Relaxed surfaces of La4AgCu3O4Se4 (P-42m)

Miller indices refer to the conventional cell with roughly a = 5.8 Å, c = 9.0 Å. A slab's termination, or an adsorbate's site, needn't be the most stable one. Unless it was free, the lattice is the bulk crystal's, which may come from another functional.

A (112) slab (4 Ag, 12 Cu, 16 La, 16 O and 16 Se atoms), relaxed in r2SCAN with the first 32 atoms held:
64
Lattice="8.1663 0 0 0 12.1138 0 0 0 26.1955" pbc="T T F"
O 2.042 5.232 10.836
O 6.125 5.232 10.836
Cu 2.042 11.289 10.836
Cu 6.125 11.289 10.836
Se 2.143 8.762 11.293
Se 6.023 8.762 11.293
La 2.041 2.95 11.517
La 6.125 2.95 11.517
La 0 6.138 11.663
La 4.083 6.139 11.662
Se 0 0.395 11.812
Se 4.083 0.259 11.961
O 0 3.856 12.344
O 4.083 3.856 12.344
Ag 0 9.913 12.344
Cu 4.083 9.913 12.344
O 2.042 2.48 13.852
O 6.125 2.48 13.852
Cu 2.042 8.537 13.852
Cu 6.125 8.537 13.852
Se 1.94 6.009 14.309
Se 6.226 6.009 14.309
La 2.042 0.198 14.533
La 6.124 0.198 14.533
La 0 3.386 14.678
La 4.083 3.385 14.679
Se 4.083 9.756 14.828
Se 0 9.62 14.977
O 0 1.104 15.36
O 4.083 1.104 15.36
Cu 0 7.161 15.36
Ag 4.083 7.161 15.36
O 2.046 7.935 7.876
O 6.12 7.935 7.876
Se 1.933 11.413 8.246
Se 6.233 11.413 8.246
Cu 1.951 1.752 8.421
Cu 6.216 1.752 8.421
Se 4.083 3.104 8.596
La 2.042 5.705 8.564
La 6.124 5.705 8.564
La 0 8.859 8.614
La 4.083 8.861 8.611
Se 0 3.115 8.668
Ag 4.083 0.413 9.311
O 0 6.599 9.316
O 4.083 6.587 9.305
Cu 0 0.248 9.392
Cu 2.048 6.171 16.881
Cu 6.119 6.171 16.881
O 2.034 11.853 16.884
O 6.132 11.853 16.884
Se 2.148 3.18 17.475
Se 6.019 3.18 17.475
La 0 0.65 17.63
La 4.083 0.629 17.626
La 2.032 9.612 17.6
La 6.134 9.612 17.6
Cu 4.083 4.633 17.719
Ag 0 4.562 17.917
Se 0 7.137 17.903
Se 4.083 6.97 18.087
O 4.083 10.503 18.321
O 0 10.553 18.35

A (110) slab (3 Ag, 9 Cu, 12 La, 12 O and 12 Se atoms), relaxed in r2SCAN:
48
Lattice="8.1663 0 0 0 8.9475 0 0 0 27.8894" pbc="T T F"
O 1.767 0.201 7.771
Se 7.909 6.02 7.841
La 0.299 1.564 7.998
Cu 6.544 4.521 8.786
La 1.976 7.863 9.622
O 8.019 0.15 9.748
Cu 0.575 4.858 9.833
Se 6.025 2.654 9.904
O 4.128 8.596 9.909
Se 1.961 2.949 10
Ag 4.106 4.431 9.959
La 6.134 7.656 9.989
La 4.014 1.087 11.826
O 1.949 8.905 11.82
La 8.141 1.253 11.937
Cu 6.188 4.388 11.865
Se 8.104 6.045 11.873
O 6.126 8.909 11.933
Cu 2.019 4.496 12.014
Se 4.05 6.011 12.012
O 8.15 0.003 13.945
Se 2.128 2.848 13.945
Se 5.956 2.854 13.945
Ag 8.123 4.359 13.945
Cu 4.071 4.478 13.945
La 1.978 7.696 13.945
La 6.096 7.687 13.945
O 4.012 8.882 13.945
Cu 2.019 4.496 15.875
Se 4.05 6.011 15.877
La 8.141 1.253 15.953
Cu 6.188 4.388 16.024
Se 8.104 6.045 16.016
O 6.126 8.909 15.956
La 4.014 1.087 16.063
O 1.949 8.905 16.069
Se 1.961 2.949 17.889
Ag 4.106 4.431 17.93
La 6.134 7.656 17.9
Se 6.025 2.654 17.986
O 4.128 8.596 17.981
O 8.019 0.15 18.141
Cu 0.575 4.858 18.057
La 1.976 7.863 18.267
Cu 6.544 4.521 19.103
La 0.299 1.564 19.891
Se 7.909 6.02 20.048
O 1.767 0.201 20.119

A (113) slab (5 Ag, 15 Cu, 20 La, 20 O and 20 Se atoms), relaxed in r2SCAN with the first 32 atoms held:
80
Lattice="8.1663 0 0 4.0831 15.1692 0 0 0 26.4831" pbc="T T F"
La 4.083 7.649 11.224
La 8.166 7.65 11.224
O 4.083 5.278 11.438
O 8.166 5.278 11.438
Se 6.226 10.294 11.383
Se 10.107 10.294 11.383
Cu 6.125 12.862 11.438
Cu 10.208 12.862 11.438
O 2.042 3.629 12.642
O 6.125 3.629 12.642
Ag 4.083 11.214 12.642
Cu 8.166 11.214 12.642
Se 4.083 13.863 12.637
Se 8.166 13.7 12.756
La 2.041 1.257 12.856
La 6.125 1.257 12.856
La 4.083 4.353 13.632
La 8.166 4.352 13.633
O 4.083 1.98 13.846
O 8.166 1.98 13.846
Se 2.143 6.997 13.792
Se 6.023 6.997 13.792
Cu 6.125 9.565 13.846
Cu 10.208 9.565 13.846
Se 8.166 10.566 15.045
O 2.042 0.332 15.051
O 6.125 0.332 15.051
Cu 4.083 7.916 15.051
Ag 8.166 7.916 15.051
Se 4.083 10.403 15.165
La 6.125 13.129 15.264
La 10.207 13.129 15.264
Se 8.166 5.45 7.711
Se 4.083 5.352 7.751
O 6.129 10.115 7.804
O 10.204 10.115 7.804
Ag 8.166 3.021 8.076
La 6.128 7.785 8.09
La 10.205 7.785 8.09
Cu 4.083 3.203 8.336
La 4.083 10.852 8.703
La 8.166 10.857 8.691
Se 5.996 13.405 8.811
Se 10.337 13.405 8.811
O 4.083 8.54 9.01
O 8.166 8.546 9.005
Cu 1.966 0.505 9.535
Cu 6.2 0.505 9.535
Se 4.083 1.738 10.055
Ag 8.166 14.074 10.127
Se 8.166 1.703 10.208
Cu 4.083 13.991 10.224
O 2.041 6.951 10.273
O 6.125 6.951 10.273
La 2.04 4.607 10.421
La 6.126 4.607 10.421
La 4.083 1.002 16.053
La 8.166 1.014 16.061
O 4.083 13.817 16.212
O 8.166 13.829 16.223
Se 1.911 3.856 16.304
Se 6.255 3.856 16.304
Cu 2.072 6.763 16.363
Cu 6.095 6.763 16.363
Cu 8.166 5.233 16.876
Ag 4.083 4.847 17.364
O 6.122 12.271 17.502
O 10.21 12.271 17.502
Se 4.083 7.43 17.588
Se 8.166 7.376 17.753
La 6.118 9.954 17.803
La 10.215 9.954 17.803
Cu 2.103 2.468 18.09
Cu 6.063 2.468 18.09
La 4.083 13.039 18.401
La 8.166 13.031 18.403
Se 2.051 0.316 18.716
Se 6.115 0.316 18.716
O 4.083 10.709 18.703
O 8.166 10.696 18.678

A (001) slab (4 Ag, 12 Cu, 16 La, 16 O and 16 Se atoms), relaxed in r2SCAN with the first 32 atoms held:
64
Lattice="5.7744 0 0 0 11.5488 0 0 0 33.5349" pbc="T T F"
La 1.444 1.444 12.626
La 4.33 4.33 12.626
La 1.444 7.218 12.626
La 4.33 10.105 12.626
O 0 0 13.852
O 2.887 0 13.852
O 0 2.887 13.852
O 2.887 2.887 13.852
O 0 5.774 13.852
O 2.887 5.774 13.852
O 0 8.662 13.852
O 2.887 8.662 13.852
La 4.33 1.444 15.079
La 1.444 4.33 15.079
La 4.33 7.218 15.079
La 1.444 10.105 15.079
Se 1.515 1.515 16.767
Se 4.259 4.259 16.767
Se 1.515 7.29 16.767
Se 4.259 10.034 16.767
Ag 0 0 18.326
Cu 2.887 0 18.326
Cu 0 2.887 18.326
Cu 2.887 2.887 18.326
Ag 0 5.774 18.326
Cu 2.887 5.774 18.326
Cu 0 8.662 18.326
Cu 2.887 8.662 18.326
Se 4.259 1.515 19.885
Se 1.515 4.259 19.885
Se 4.259 7.29 19.885
Se 1.515 10.034 19.885
Se 4.13 3.832 7.348
Cu 2.887 5.774 7.347
Se 1.644 7.717 7.348
Ag 0 5.774 7.532
Cu 2.743 4.101 9.188
Cu 3.031 7.448 9.188
Cu 5.447 3.805 9.32
Cu 0.327 7.743 9.32
Ag 0 0 9.765
Cu 2.887 0 10.058
Se 4.215 1.728 10.617
Se 1.559 9.821 10.617
Se 1.312 4.262 10.958
Se 4.463 7.287 10.958
La 1.445 1.433 21.539
La 4.33 10.116 21.539
La 4.33 4.364 21.61
La 1.444 7.185 21.61
O 0 0 22.694
O 2.887 0 22.704
O 2.929 2.908 22.773
O 5.74 2.907 22.759
O 0.035 8.642 22.759
O 2.846 8.641 22.773
O 0 5.774 22.976
O 2.887 5.774 22.984
La 1.443 4.136 23.966
La 4.331 7.413 23.966
La 4.331 1.287 24.084
La 1.443 10.262 24.084
Se 1.441 1.583 25.541
Se 4.333 9.966 25.541
